Relaxed structures from a DFT study of trisilylamine adsorbed on α-quartz SiO2(0001) with 9.7 geminal silanols per nm²

They can include metastable forms and reference structures, such as a clean host or a free molecule. Learned potentials proposed many of the starting structures, and made any amorphous part.

A slab (H37NO84Si38), relaxed in r2SCAN+rVV10 with the first 56 atoms held:
160
Lattice="12.8783 0 0 -6.4392 11.153 0 0 0 30" pbc="T T F"
O 4.898 0.035 5
H 0.004 0.703 5.009
O 0.299 1.628 5
H 8.283 2.296 5.009
O 8.578 3.221 5
H 3.683 3.89 5.009
O 3.978 4.815 5
H -0.916 5.483 5.009
O -0.621 6.408 5
H 7.363 7.076 5.009
O 7.658 8.001 5
H 2.764 8.669 5.009
O 3.058 9.595 5
H -1.836 10.263 5.009
H 6.634 0.006 5.192
H 2.035 1.599 5.192
H 10.314 3.192 5.192
H 5.714 4.786 5.192
H 1.115 6.379 5.192
H -3.485 7.972 5.192
H 4.794 9.565 5.192
O 7.541 0.274 5.441
O 2.942 1.867 5.441
O -1.658 3.46 5.441
O 6.621 5.053 5.441
O 2.022 6.647 5.441
O -2.578 8.24 5.441
O 5.701 9.833 5.441
Si 4.106 0.968 6.098
Si -0.493 2.562 6.098
Si 7.786 4.155 6.098
Si 3.187 5.748 6.098
Si -1.413 7.341 6.098
Si 6.866 8.935 6.098
Si 2.267 10.528 6.098
O 9.677 0.513 6.697
O 5.077 2.107 6.697
O 0.478 3.7 6.697
O 8.757 5.293 6.697
O 4.157 6.887 6.697
O -0.442 8.48 6.697
O -5.042 10.073 6.697
O -0.869 1.538 7.291
O 7.41 3.131 7.291
O 2.81 4.724 7.291
O -1.789 6.317 7.291
O 6.49 7.911 7.291
O 1.891 9.504 7.291
O -2.709 11.097 7.291
Si 10.744 0.739 7.89
Si 6.144 2.333 7.89
Si 1.545 3.926 7.89
Si -3.054 5.519 7.89
Si 5.224 7.113 7.89
Si 0.625 8.706 7.89
Si -3.974 10.299 7.89
O 6.616 0.912 8.482
O 2.019 2.507 8.487
O 10.296 4.098 8.483
O 5.695 5.693 8.487
O 1.096 7.286 8.487
O -3.5 8.879 8.485
O 4.78 10.473 8.483
O 10.066 1.574 9.096
O 5.467 3.166 9.096
O 0.865 4.761 9.095
O 9.147 6.354 9.096
O 4.546 7.948 9.095
O -0.054 9.54 9.095
O -4.651 11.134 9.096
Si 1.749 1.475 9.701
Si 10.028 3.069 9.699
Si 5.426 4.66 9.7
Si 0.826 6.255 9.7
Si -3.77 7.849 9.699
Si 4.509 9.443 9.698
Si -0.095 11.035 9.696
O 4.893 0.09 10.372
O 0.297 1.684 10.377
O 8.577 3.279 10.377
O 3.973 4.864 10.375
O -0.624 6.463 10.381
O 7.656 8.059 10.373
O 3.056 9.655 10.371
O 7.486 0.122 10.815
O 2.891 1.711 10.822
O -1.706 3.31 10.814
O 6.568 4.896 10.82
O 1.971 6.49 10.818
O -2.628 8.085 10.819
O 5.651 9.681 10.817
Si 4.189 1.028 11.486
Si -0.409 2.629 11.484
Si 7.867 4.217 11.487
Si 3.268 5.807 11.484
Si -1.332 7.405 11.49
Si 6.947 8.997 11.485
Si 2.347 10.597 11.479
O 9.85 0.546 11.982
O 5.26 2.12 11.993
O 0.661 3.722 11.99
O 8.933 5.315 11.994
O 4.341 6.9 11.984
O -0.264 8.5 11.996
O -4.862 10.089 11.996
O 3.743 0.194 12.797
O -0.865 1.804 12.797
O 7.42 3.386 12.799
O 2.82 4.983 12.8
O -1.785 6.577 12.803
O 6.495 8.161 12.791
O 1.9 9.764 12.789
Si 10.766 0.893 13.274
Si 6.172 2.478 13.287
Si 1.57 4.077 13.286
Si -3.035 5.671 13.289
Si 5.251 7.253 13.279
Si 0.656 8.857 13.284
Si -3.948 10.447 13.287
O 6.915 1.231 14.001
O 2.309 2.828 14
O -2.293 4.421 13.999
O 5.993 6.007 13.995
O 1.404 7.604 13.985
O -3.21 9.197 14.002
O 5.075 10.786 13.96
H 6.508 0.363 14.196
H 1.902 1.958 14.188
H 10.176 3.554 14.19
H 5.584 5.14 14.189
H 0.994 6.737 14.179
H 3.348 7.947 14.24
H -3.627 8.335 14.2
H 4.648 9.934 14.174
O 1.577 0.205 14.292
H 8.897 1.571 14.308
O 9.849 1.778 14.299
H 4.294 3.183 14.288
O 5.248 3.377 14.295
H -0.307 4.783 14.286
O 0.647 4.978 14.292
H 7.964 6.377 14.287
O 8.919 6.566 14.301
O 4.305 8.134 14.288
H -1.221 9.553 14.289
O -0.267 9.746 14.303
H -5.813 11.151 14.31
H 6.741 8.801 15.597
H 2.585 10.059 15.653
H -0.104 0.841 16.557
Si 6.089 8.73 16.935
Si 3.13 9.523 16.932
H 2.939 8.055 16.955
H 5.57 7.36 17.142
N 4.814 9.89 17.113
H 10.488 1.231 17.261
Si 11.688 0.385 17.462
H 7.141 9.042 17.937
H 2.359 10.151 18.032
H 12.166 0.53 18.86

A slab (H37NO84Si38), relaxed in r2SCAN+rVV10 with the first 56 atoms held:
160
Lattice="12.8783 0 0 -6.4392 11.153 0 0 0 30" pbc="T T F"
O 4.898 0.035 5
H 0.004 0.703 5.009
O 0.299 1.628 5
H 8.283 2.296 5.009
O 8.578 3.221 5
H 3.683 3.89 5.009
O 3.978 4.815 5
H -0.916 5.483 5.009
O -0.621 6.408 5
H 7.363 7.076 5.009
O 7.658 8.001 5
H 2.764 8.669 5.009
O 3.058 9.595 5
H -1.836 10.263 5.009
H 6.634 0.006 5.192
H 2.035 1.599 5.192
H 10.314 3.192 5.192
H 5.714 4.786 5.192
H 1.115 6.379 5.192
H -3.485 7.972 5.192
H 4.794 9.565 5.192
O 7.541 0.274 5.441
O 2.942 1.867 5.441
O -1.658 3.46 5.441
O 6.621 5.053 5.441
O 2.022 6.647 5.441
O -2.578 8.24 5.441
O 5.701 9.833 5.441
Si 4.106 0.968 6.098
Si -0.493 2.562 6.098
Si 7.786 4.155 6.098
Si 3.187 5.748 6.098
Si -1.413 7.341 6.098
Si 6.866 8.935 6.098
Si 2.267 10.528 6.098
O 9.677 0.513 6.697
O 5.077 2.107 6.697
O 0.478 3.7 6.697
O 8.757 5.293 6.697
O 4.157 6.887 6.697
O -0.442 8.48 6.697
O -5.042 10.073 6.697
O -0.869 1.538 7.291
O 7.41 3.131 7.291
O 2.81 4.724 7.291
O -1.789 6.317 7.291
O 6.49 7.911 7.291
O 1.891 9.504 7.291
O -2.709 11.097 7.291
Si 10.744 0.739 7.89
Si 6.144 2.333 7.89
Si 1.545 3.926 7.89
Si -3.054 5.519 7.89
Si 5.224 7.113 7.89
Si 0.625 8.706 7.89
Si -3.974 10.299 7.89
O 6.616 0.912 8.482
O 2.018 2.507 8.488
O 10.296 4.098 8.483
O 5.695 5.693 8.487
O 1.096 7.286 8.487
O -3.5 8.879 8.485
O 4.78 10.473 8.483
O 10.066 1.574 9.096
O 5.467 3.166 9.096
O 0.865 4.761 9.095
O 9.147 6.354 9.096
O 4.546 7.948 9.095
O -0.054 9.54 9.095
O -4.651 11.134 9.096
Si 1.749 1.475 9.701
Si 10.027 3.069 9.699
Si 5.427 4.66 9.7
Si 0.826 6.255 9.701
Si -3.77 7.849 9.7
Si 4.509 9.443 9.698
Si -0.095 11.035 9.696
O 4.893 0.09 10.372
O 0.297 1.683 10.378
O 8.577 3.278 10.378
O 3.973 4.863 10.375
O -0.623 6.463 10.382
O 7.656 8.059 10.374
O 3.056 9.655 10.372
O 7.487 0.122 10.815
O 2.891 1.711 10.822
O -1.706 3.309 10.815
O 6.569 4.896 10.82
O 1.971 6.49 10.818
O -2.628 8.085 10.819
O 5.651 9.681 10.817
Si 4.189 1.028 11.486
Si -0.409 2.628 11.484
Si 7.867 4.217 11.488
Si 3.268 5.806 11.484
Si -1.332 7.404 11.49
Si 6.947 8.997 11.485
Si 2.347 10.596 11.479
O 9.85 0.545 11.982
O 5.26 2.12 11.994
O 0.661 3.721 11.99
O 8.933 5.315 11.995
O 4.341 6.9 11.984
O -0.264 8.5 11.996
O -4.862 10.089 11.996
O 3.743 0.195 12.797
O -0.865 1.804 12.798
O 7.419 3.386 12.8
O 2.82 4.983 12.801
O -1.785 6.577 12.803
O 6.494 8.161 12.791
O 1.901 9.764 12.79
Si 10.766 0.893 13.274
Si 6.172 2.478 13.287
Si 1.57 4.077 13.286
Si -3.035 5.671 13.289
Si 5.251 7.253 13.279
Si 0.656 8.857 13.285
Si -3.948 10.447 13.287
O 6.915 1.231 14.001
O 2.31 2.828 14
O -2.293 4.421 13.999
O 5.993 6.007 13.995
O 1.404 7.604 13.985
O -3.21 9.197 14.002
O 5.074 10.787 13.962
H 6.508 0.363 14.196
H 1.902 1.958 14.188
H 10.176 3.554 14.19
H 5.584 5.14 14.189
H 0.994 6.737 14.18
H 3.348 7.946 14.241
H -3.627 8.335 14.2
H 4.648 9.935 14.175
O 1.577 0.204 14.292
H 8.896 1.572 14.307
O 9.848 1.779 14.297
H 4.293 3.182 14.288
O 5.248 3.377 14.295
H -0.307 4.783 14.286
O 0.647 4.978 14.292
H 7.964 6.376 14.287
O 8.919 6.565 14.301
O 4.305 8.134 14.288
H -1.221 9.553 14.289
O -0.266 9.745 14.303
H -5.813 11.15 14.31
H 6.744 8.798 15.59
H 2.588 10.052 15.658
H -0.094 0.837 16.565
Si 6.099 8.73 16.931
Si 3.137 9.516 16.935
H 2.949 8.047 16.958
H 5.585 7.359 17.145
N 4.821 9.887 17.112
H 10.492 1.228 17.251
Si 11.691 0.382 17.463
H 7.154 9.048 17.927
H 2.368 10.142 18.038
H 12.158 0.53 18.863

A slab (H37NO84Si38), relaxed in r2SCAN+rVV10 with the first 56 atoms held:
160
Lattice="12.8783 0 0 -6.4392 11.153 0 0 0 30" pbc="T T F"
O 4.898 0.035 5
H 0.004 0.703 5.009
O 0.299 1.628 5
H 8.283 2.296 5.009
O 8.578 3.221 5
H 3.683 3.89 5.009
O 3.978 4.815 5
H -0.916 5.483 5.009
O -0.621 6.408 5
H 7.363 7.076 5.009
O 7.658 8.001 5
H 2.764 8.669 5.009
O 3.058 9.595 5
H -1.836 10.263 5.009
H 6.634 0.006 5.192
H 2.035 1.599 5.192
H 10.314 3.192 5.192
H 5.714 4.786 5.192
H 1.115 6.379 5.192
H -3.485 7.972 5.192
H 4.794 9.565 5.192
O 7.541 0.274 5.441
O 2.942 1.867 5.441
O -1.658 3.46 5.441
O 6.621 5.053 5.441
O 2.022 6.647 5.441
O -2.578 8.24 5.441
O 5.701 9.833 5.441
Si 4.106 0.968 6.098
Si -0.493 2.562 6.098
Si 7.786 4.155 6.098
Si 3.187 5.748 6.098
Si -1.413 7.341 6.098
Si 6.866 8.935 6.098
Si 2.267 10.528 6.098
O 9.677 0.513 6.697
O 5.077 2.107 6.697
O 0.478 3.7 6.697
O 8.757 5.293 6.697
O 4.157 6.887 6.697
O -0.442 8.48 6.697
O -5.042 10.073 6.697
O -0.869 1.538 7.291
O 7.41 3.131 7.291
O 2.81 4.724 7.291
O -1.789 6.317 7.291
O 6.49 7.911 7.291
O 1.891 9.504 7.291
O -2.709 11.097 7.291
Si 10.744 0.739 7.89
Si 6.144 2.333 7.89
Si 1.545 3.926 7.89
Si -3.054 5.519 7.89
Si 5.224 7.113 7.89
Si 0.625 8.706 7.89
Si -3.974 10.299 7.89
O 6.616 0.913 8.484
O 2.014 2.506 8.486
O 10.305 4.1 8.48
O 5.696 5.693 8.485
O 1.097 7.287 8.489
O -3.504 8.878 8.485
O 4.775 10.471 8.483
O 10.068 1.575 9.096
O 5.466 3.168 9.095
O 0.868 4.762 9.096
O 9.147 6.352 9.097
O 4.545 7.947 9.096
O -0.054 9.541 9.095
O -4.651 11.134 9.096
Si 1.747 1.475 9.7
Si 10.033 3.071 9.695
Si 5.427 4.662 9.7
Si 0.829 6.255 9.703
Si -3.772 7.847 9.7
Si 4.506 9.442 9.699
Si -0.093 11.035 9.698
O 4.893 0.089 10.373
O 0.295 1.677 10.379
O 8.58 3.286 10.363
O 3.976 4.869 10.379
O -0.621 6.463 10.385
O 7.654 8.05 10.377
O 3.056 9.651 10.38
O 7.488 0.12 10.817
O 2.891 1.716 10.817
O -1.704 3.306 10.816
O 6.57 4.899 10.819
O 1.973 6.491 10.822
O -2.627 8.087 10.816
O 5.653 9.681 10.813
Si 4.188 1.031 11.482
Si -0.411 2.62 11.487
Si 7.875 4.223 11.476
Si 3.269 5.807 11.491
Si -1.331 7.409 11.489
Si 6.948 8.998 11.481
Si 2.346 10.594 11.487
O 9.851 0.539 11.99
O 5.261 2.124 11.986
O 0.665 3.706 11.995
O 8.937 5.322 11.984
O 4.338 6.9 12
O -0.264 8.505 11.996
O -4.854 10.089 11.979
O 3.733 0.207 12.795
O -0.868 1.798 12.802
O 7.438 3.379 12.784
O 2.815 4.973 12.799
O -1.788 6.587 12.804
O 6.492 8.182 12.799
O 1.896 9.769 12.802
Si 10.759 0.894 13.286
Si 6.183 2.483 13.27
Si 1.556 4.088 13.295
Si -3.039 5.68 13.284
Si 5.25 7.269 13.29
Si 0.646 8.866 13.29
Si -3.958 10.459 13.28
O 6.91 1.236 13.995
O -2.299 4.429 13.996
O 6.006 6.028 14
O 1.382 7.618 14.009
O -3.228 9.217 14.014
O 5.06 10.796 13.996
O 2.267 2.848 14.058
H 6.494 0.373 14.194
H 1.867 1.962 14.183
H 10.172 3.561 14.184
H 5.599 5.159 14.191
H 0.973 6.746 14.182
H -3.635 8.345 14.191
H 4.653 9.928 14.187
H 0.585 0.008 14.253
O 1.537 0.212 14.264
H 8.884 1.596 14.292
O 9.837 1.793 14.295
H 4.326 3.209 14.305
O 5.276 3.413 14.265
H -0.336 4.806 14.258
O 0.617 5.01 14.266
H 7.957 6.378 14.283
O 8.911 6.575 14.289
H 3.373 7.958 14.304
O 4.324 8.165 14.298
H -1.231 9.579 14.297
O -0.276 9.77 14.295
H 4.078 0.984 15.641
H 3.249 5.223 15.666
H 6.169 4.794 16.837
Si 3.616 1.534 16.948
H 6.608 2.401 16.886
H 2.14 1.449 17.014
Si 3.051 4.544 16.978
H 1.644 4.104 17.092
N 4.107 3.182 17.151
Si 5.791 3.499 17.458
H 4.229 0.698 18.011
H 3.368 5.543 18.031
H 6.061 3.582 18.915

A slab (H37NO84Si38), relaxed in r2SCAN+rVV10 with the first 56 atoms held:
160
Lattice="12.8783 0 0 -6.4392 11.153 0 0 0 30" pbc="T T F"
O 4.898 0.035 5
H 0.004 0.703 5.009
O 0.299 1.628 5
H 8.283 2.296 5.009
O 8.578 3.221 5
H 3.683 3.89 5.009
O 3.978 4.815 5
H -0.916 5.483 5.009
O -0.621 6.408 5
H 7.363 7.076 5.009
O 7.658 8.001 5
H 2.764 8.669 5.009
O 3.058 9.595 5
H -1.836 10.263 5.009
H 6.634 0.006 5.192
H 2.035 1.599 5.192
H 10.314 3.192 5.192
H 5.714 4.786 5.192
H 1.115 6.379 5.192
H -3.485 7.972 5.192
H 4.794 9.565 5.192
O 7.541 0.274 5.441
O 2.942 1.867 5.441
O -1.658 3.46 5.441
O 6.621 5.053 5.441
O 2.022 6.647 5.441
O -2.578 8.24 5.441
O 5.701 9.833 5.441
Si 4.106 0.968 6.098
Si -0.493 2.562 6.098
Si 7.786 4.155 6.098
Si 3.187 5.748 6.098
Si -1.413 7.341 6.098
Si 6.866 8.935 6.098
Si 2.267 10.528 6.098
O 9.677 0.513 6.697
O 5.077 2.107 6.697
O 0.478 3.7 6.697
O 8.757 5.293 6.697
O 4.157 6.887 6.697
O -0.442 8.48 6.697
O -5.042 10.073 6.697
O -0.869 1.538 7.291
O 7.41 3.131 7.291
O 2.81 4.724 7.291
O -1.789 6.317 7.291
O 6.49 7.911 7.291
O 1.891 9.504 7.291
O -2.709 11.097 7.291
Si 10.744 0.739 7.89
Si 6.144 2.333 7.89
Si 1.545 3.926 7.89
Si -3.054 5.519 7.89
Si 5.224 7.113 7.89
Si 0.625 8.706 7.89
Si -3.974 10.299 7.89
O 6.621 0.914 8.484
O 2.015 2.504 8.482
O 10.301 4.1 8.484
O 5.695 5.691 8.48
O 1.096 7.286 8.487
O -3.502 8.88 8.487
O 4.778 10.473 8.489
O 10.066 1.575 9.095
O 5.466 3.168 9.095
O 0.867 4.761 9.096
O 9.146 6.354 9.096
O 4.547 7.948 9.097
O -0.054 9.541 9.095
O -4.657 11.132 9.094
Si 1.74 1.474 9.695
Si 10.028 3.07 9.698
Si 5.427 4.663 9.697
Si 0.827 6.255 9.701
Si -3.77 7.848 9.701
Si 4.509 9.441 9.703
Si -0.091 11.036 9.698
O 4.893 0.095 10.367
O 0.288 1.683 10.369
O 8.575 3.283 10.369
O 3.976 4.87 10.374
O -0.623 6.461 10.381
O 7.657 8.056 10.381
O 3.056 9.65 10.379
O 7.488 0.115 10.82
O 2.88 1.71 10.816
O -1.711 3.306 10.822
O 6.572 4.908 10.811
O 1.971 6.492 10.819
O -2.627 8.085 10.82
O 5.651 9.675 10.823
Si 4.182 1.033 11.475
Si -0.412 2.622 11.484
Si 7.868 4.224 11.478
Si 3.269 5.81 11.485
Si -1.331 7.403 11.49
Si 6.948 8.994 11.492
Si 2.347 10.589 11.489
O 9.854 0.532 11.994
O 5.241 2.142 11.972
O 0.662 3.713 11.988
O 8.937 5.315 11.993
O 4.338 6.904 11.992
O -0.263 8.498 11.997
O -4.863 10.089 12.001
O 3.743 0.198 12.786
O -0.858 1.791 12.797
O 7.41 3.39 12.783
O 2.821 4.98 12.798
O -1.783 6.575 12.803
O 6.498 8.161 12.803
O 1.901 9.755 12.8
Si 10.769 0.889 13.285
Si 6.171 2.469 13.26
Si 1.573 4.071 13.282
Si -3.031 5.667 13.289
Si 5.247 7.258 13.287
Si 0.651 8.852 13.289
Si -3.942 10.45 13.287
O 6.923 1.2 13.92
O 2.322 2.823 13.99
O -2.288 4.418 13.997
O 5.987 6.004 13.997
O 1.39 7.601 14.001
O -3.202 9.201 14.001
O 5.069 10.791 13.997
H 6.498 0.346 14.137
H 1.918 1.952 14.182
H 10.177 3.553 14.195
H 5.576 5.141 14.195
H 0.981 6.733 14.188
H -3.614 8.335 14.192
H 4.658 9.926 14.191
H 0.621 0.006 14.285
O 1.575 0.199 14.297
H 8.899 1.595 14.297
O 9.853 1.793 14.294
H 4.287 3.154 14.26
O 5.245 3.335 14.302
H -0.306 4.769 14.284
O 0.648 4.964 14.292
H 7.972 6.362 14.296
O 8.924 6.564 14.3
H 3.37 7.959 14.291
O 4.325 8.152 14.299
H -1.223 9.563 14.302
O -0.268 9.752 14.302
H 4.388 0.773 15.581
H 7.751 3.473 15.662
H 8.422 0.168 16.382
Si 4.67 1.432 16.887
H 3.963 2.733 16.922
Si 7.123 3.248 16.994
N 6.368 1.694 17.13
H 6.133 4.322 17.234
Si 7.375 0.307 17.429
H 0.071 10.256 17.414
H 4.143 0.543 17.95
H 8.217 3.317 17.996
H 8.056 0.423 18.741
